Relaxed point defects in Al13Ge2Zr5 (Immm)

Each is one defect in a periodic cell, named by the atoms that it adds and removes. Nearby atoms may have rearranged, and its site needn't be the most stable one. Unless it was free, the lattice is the bulk crystal's, which may come from another functional.

One Zr vacancy (Al39Ge6Zr14), relaxed in r2SCAN:
59
Lattice="0 -3.909 -9.0678 9.8034 -1.9545 4.5339 0 -11.727 0" pbc="T T T"
Al 0.002 -13.682 -6.812
Al 1.96 -11.725 -6.769
Al 0 -9.808 -6.825
Al 3.912 -9.783 -6.753
Al 1.975 -7.815 -6.788
Al 3.907 -5.855 -6.755
Al 0 -5.837 -6.82
Al 1.954 -3.915 -6.759
Al 3.916 -13.679 -6.748
Zr 7.776 -15.632 -4.55
Ge 5.864 -13.681 -4.578
Al 1.958 -13.684 -4.538
Zr 0.001 -11.716 -4.542
Zr 3.951 -11.7 -4.538
Zr 7.78 -11.731 -4.534
Ge 5.88 -9.774 -4.488
Al 9.8 -9.769 -4.491
Al 1.794 -9.591 -4.544
Zr 3.989 -7.816 -4.54
Zr 7.776 -7.819 -4.514
Al 1.79 -6.046 -4.53
Ge 5.881 -5.864 -4.531
Zr 3.954 -3.939 -4.526
Al 3.914 -13.685 -2.319
Al 1.956 -11.721 -2.31
Al 3.91 -9.778 -2.32
Al 1.974 -7.819 -2.285
Al 3.911 -5.855 -2.312
Al 1.961 -3.912 -2.3
Al 7.843 -13.679 -2.234
Al 5.892 -11.736 -2.222
Al 0 -9.799 -2.248
Al 7.829 -9.771 -2.248
Al 5.894 -7.813 -2.214
Al 7.848 -5.87 -2.224
Al 0 -5.828 -2.243
Al 5.89 -3.906 -2.215
Zr 5.849 -13.652 -0.008
Ge 3.922 -11.727 -0.003
Al 8.013 -11.544 -0.004
Zr 2.027 -9.771 -0.02
Zr 5.815 -9.774 0.007
Al 8.009 -8 0.01
Al 0.003 -7.821 -0.043
Ge 3.923 -7.816 -0.045
Zr 2.024 -5.86 0
Zr 5.853 -5.891 0.004
Zr 9.802 -5.874 0.008
Ge 3.94 -3.909 0.044
Al 7.846 -3.906 0.004
Zr 2.027 -1.958 0.017
Al 0 0 0
Al 7.85 -13.676 2.225
Al 5.896 -11.735 2.221
Al 5.891 -7.807 2.22
Al 7.843 -5.865 2.235
Al 5.887 -3.911 2.215
Al 7.828 -9.776 2.254
Al 9.802 -3.908 2.279

One Al vacancy (Al38Ge6Zr15), relaxed in r2SCAN:
59
Lattice="0 -3.909 -9.0678 9.8034 -1.9545 4.5339 0 -11.727 0" pbc="T T T"
Al 0 -7.777 -9.066
Al 0 -13.689 -6.817
Al 1.949 -11.729 -6.759
Al 0.002 -9.773 -6.794
Al 1.948 -7.815 -6.76
Al 0 -5.854 -6.823
Al 3.914 -5.864 -6.753
Al 1.956 -3.908 -6.768
Al 3.915 -13.683 -6.749
Al 3.907 -9.771 -6.749
Zr 7.777 -15.627 -4.533
Al 1.968 -13.682 -4.533
Ge 5.907 -13.688 -4.532
Zr -0.001 -11.725 -4.525
Zr 4.013 -11.726 -4.534
Zr 7.792 -11.727 -4.533
Al 1.971 -9.774 -4.524
Ge 5.908 -9.766 -4.533
Zr 0 -7.818 -4.534
Zr 4.011 -7.813 -4.535
Zr 7.776 -7.827 -4.535
Al 1.972 -5.862 -4.546
Ge 5.947 -5.864 -4.536
Zr 0.001 -3.911 -4.542
Zr 4.011 -3.916 -4.533
Al 3.915 -13.681 -2.317
Al 1.958 -11.727 -2.301
Al 3.915 -9.772 -2.316
Al 1.948 -7.82 -2.309
Al 3.908 -5.865 -2.317
Al 1.948 -3.909 -2.309
Al 0 -1.947 -2.251
Al 7.856 -13.682 -2.224
Al 5.895 -11.725 -2.217
Al 0 -9.782 -2.245
Al 7.855 -9.771 -2.225
Al 5.888 -7.819 -2.218
Al 7.845 -5.863 -2.233
Al 5.888 -3.91 -2.217
Zr 5.792 -13.675 -0.001
Ge 3.856 -11.726 0.002
Al 7.831 -11.729 0.012
Zr 2.027 -9.764 0.001
Zr 5.793 -9.777 0.001
Al 0 -7.859 -0.002
Ge 3.895 -7.824 -0.001
Al 7.832 -7.817 -0.01
Zr 2.011 -5.863 -0.001
Zr 5.79 -5.865 0
Ge 3.897 -3.902 -0.002
Al 7.835 -3.908 0
Zr 2.027 -1.964 -0.001
Al 7.848 -13.682 2.234
Al 5.889 -11.727 2.219
Al 7.855 -9.776 2.226
Al 5.897 -7.82 2.215
Al 7.854 -5.862 2.225
Al 5.889 -3.908 2.216
Al 9.802 -7.817 2.26

One Ge vacancy (Al39Ge5Zr15), relaxed in r2SCAN:
59
Lattice="0 -3.909 -9.0678 9.8034 -1.9545 4.5339 0 -11.727 0" pbc="T T T"
Al 0.002 -13.679 -6.802
Al 3.91 -13.695 -6.799
Al 1.951 -11.719 -6.757
Al 1.95 -7.826 -6.763
Al 0.003 -5.864 -6.807
Al 3.908 -5.85 -6.811
Al 1.964 -3.906 -6.818
Al 3.914 -9.774 -6.748
Al 1.974 -5.862 -4.569
Ge 5.9 -5.862 -4.576
Zr 7.786 -15.644 -4.539
Al 1.977 -13.679 -4.533
Ge 5.89 -13.685 -4.534
Al 9.795 -13.674 -4.529
Zr 4.005 -11.726 -4.523
Zr 7.767 -11.724 -4.527
Al 1.972 -9.777 -4.498
Ge 5.894 -9.77 -4.497
Al 9.8 -9.781 -4.526
Zr 4.001 -7.817 -4.535
Zr 7.791 -7.813 -4.535
Zr 0.01 -3.911 -4.539
Zr 4.006 -3.911 -4.546
Al 3.911 -13.668 -2.268
Al 1.967 -11.728 -2.252
Al 9.796 -11.727 -2.265
Al 3.91 -9.786 -2.256
Al 1.949 -7.813 -2.304
Al 3.911 -5.863 -2.319
Al 1.95 -3.914 -2.308
Al 0.002 -1.952 -2.267
Al 7.846 -13.68 -2.227
Al 5.863 -11.729 -2.159
Al 7.846 -9.776 -2.222
Al 5.894 -7.81 -2.217
Al 7.86 -5.864 -2.23
Al 5.891 -3.918 -2.221
Zr 5.827 -13.724 0
Zr 9.794 -13.672 0.003
Al 0.058 -11.726 -0.008
Al 7.781 -11.727 0.008
Zr 9.794 -9.78 0.002
Zr 1.999 -9.727 0.002
Zr 5.826 -9.73 0
Ge 3.905 -7.845 0.011
Al 7.841 -7.808 -0.005
Zr 2.034 -5.864 0
Zr 5.795 -5.863 -0.001
Ge 3.905 -3.882 -0.014
Al 7.843 -3.918 -0.005
Zr 1.999 -1.999 -0.002
Al 7.85 -13.679 2.221
Al 5.861 -11.725 2.163
Al 7.846 -9.774 2.228
Al 5.894 -7.811 2.218
Al 7.856 -5.864 2.231
Al 5.895 -3.915 2.215
Al 9.802 -11.727 2.277
Al 9.801 -7.819 2.261
